Relaxed crystal structures

Mn2NbSi (Fm-3m), relaxed in r2SCAN+rVV10:
{"group": "Fm-3m", "cell": {"a": 5.822}, "sites": [["Nb", "4b", 0.5, 0.5, 0.5], ["Mn", "8c", 0.25, 0.25, 0.25], ["Si", "4a", 0, 0, 0]]}

Nb4Fe5Sb4 (P-43m), relaxed in r2SCAN:
{"group": "P-43m", "cell": {"a": 5.994}, "sites": [["Nb", "4e", 0.247, 0.247, 0.247], ["Sb", "4e", 0.7536, 0.7536, 0.7536], ["Fe", "1a", 0, 0, 0], ["Fe", "3c", 0, 0.5, 0.5], ["Fe", "1b", 0.5, 0.5, 0.5]]}

Nb4Fe4CoSb4 (P-43m), relaxed in r2SCAN+rVV10:
{"group": "P-43m", "cell": {"a": 5.977}, "sites": [["Nb", "4e", 0.245, 0.245, 0.245], ["Sb", "4e", 0.7529, 0.7529, 0.7529], ["Fe", "1a", 0, 0, 0], ["Fe", "3c", 0, 0.5, 0.5], ["Co", "1b", 0.5, 0.5, 0.5]]}

ScNbMn4 (R3m), relaxed in r2SCAN+rVV10:
{"group": "R3m", "cell": {"a": 5.166, "c": 11.922}, "sites": [["Sc", "3a", 0, 0, 0], ["Nb", "3a", 0, 0, 0.2508], ["Mn", "3a", 0, 0, 0.6283], ["Mn", "9b", 0.1669, 0.8331, 0.4621]]}

Mn2NbGa (Fm-3m), relaxed in r2SCAN+rVV10:
{"group": "Fm-3m", "cell": {"a": 6.184}, "sites": [["Nb", "4b", 0.5, 0.5, 0.5], ["Mn", "8c", 0.25, 0.25, 0.25], ["Ga", "4a", 0, 0, 0]]}

Mn2NbSn (Fm-3m), relaxed in r2SCAN+rVV10:
{"group": "Fm-3m", "cell": {"a": 6.398}, "sites": [["Nb", "4b", 0.5, 0.5, 0.5], ["Mn", "8c", 0.25, 0.25, 0.25], ["Sn", "4a", 0, 0, 0]]}

Nb4Mn8AlSn3 (Pm-3m), relaxed in r2SCAN+rVV10:
{"group": "Pm-3m", "cell": {"a": 6.356}, "sites": [["Al", "1a", 0, 0, 0], ["Sn", "3c", 0, 0.5, 0.5], ["Nb", "1b", 0.5, 0.5, 0.5], ["Nb", "3d", 0.5, 0, 0], ["Mn", "8g", 0.2435, 0.2435, 0.2435]]}

TiNbMn4Sb2 (P4/mmm), relaxed in r2SCAN:
{"group": "P4/mmm", "cell": {"a": 4.075, "c": 8.182}, "sites": [["Nb", "1a", 0, 0, 0], ["Ti", "1d", 0.5, 0.5, 0.5], ["Sb", "1b", 0, 0, 0.5], ["Sb", "1c", 0.5, 0.5, 0], ["Mn", "4i", 0, 0.5, 0.2501]]}

TiNbMn4SnSb (P4/mmm), relaxed in r2SCAN:
{"group": "P4/mmm", "cell": {"a": 4.491, "c": 6.483}, "sites": [["Nb", "1a", 0, 0, 0], ["Ti", "1d", 0.5, 0.5, 0.5], ["Sb", "1b", 0, 0, 0.5], ["Sn", "1c", 0.5, 0.5, 0], ["Mn", "4i", 0, 0.5, 0.2505]]}

NbMoMn4InSn (P4/mmm), relaxed in r2SCAN:
{"group": "P4/mmm", "cell": {"a": 4.511, "c": 6.45}, "sites": [["Nb", "1a", 0, 0, 0], ["Mo", "1d", 0.5, 0.5, 0.5], ["In", "1b", 0, 0, 0.5], ["Sn", "1c", 0.5, 0.5, 0], ["Mn", "4i", 0, 0.5, 0.2547]]}

NbMoMn4AlSn (P4/mmm), relaxed in r2SCAN+rVV10:
{"group": "P4/mmm", "cell": {"a": 4.398, "c": 6.367}, "sites": [["Nb", "1a", 0, 0, 0], ["Mo", "1d", 0.5, 0.5, 0.5], ["Al", "1b", 0, 0, 0.5], ["Sn", "1c", 0.5, 0.5, 0], ["Mn", "4i", 0, 0.5, 0.2662]]}

Nb2Mo2Mn8InAlSn2 (P4/mmm), relaxed in r2SCAN:
{"group": "P4/mmm", "cell": {"a": 6.314, "c": 6.416}, "sites": [["Nb", "1a", 0, 0, 0], ["Nb", "1c", 0.5, 0.5, 0], ["Sn", "2f", 0, 0.5, 0], ["Al", "1b", 0, 0, 0.5], ["In", "1d", 0.5, 0.5, 0.5], ["Mo", "2e", 0, 0.5, 0.5], ["Mn", "8r", 0.2435, 0.2435, 0.2612]]}

Nb2Mo2Mn8InAlSn2 (P4/mmm), relaxed in r2SCAN+rVV10:
{"group": "P4/mmm", "cell": {"a": 6.289, "c": 6.385}, "sites": [["Nb", "1a", 0, 0, 0], ["Nb", "1c", 0.5, 0.5, 0], ["Sn", "2f", 0, 0.5, 0], ["Al", "1b", 0, 0, 0.5], ["In", "1d", 0.5, 0.5, 0.5], ["Mo", "2e", 0, 0.5, 0.5], ["Mn", "8r", 0.2436, 0.2436, 0.261]]}
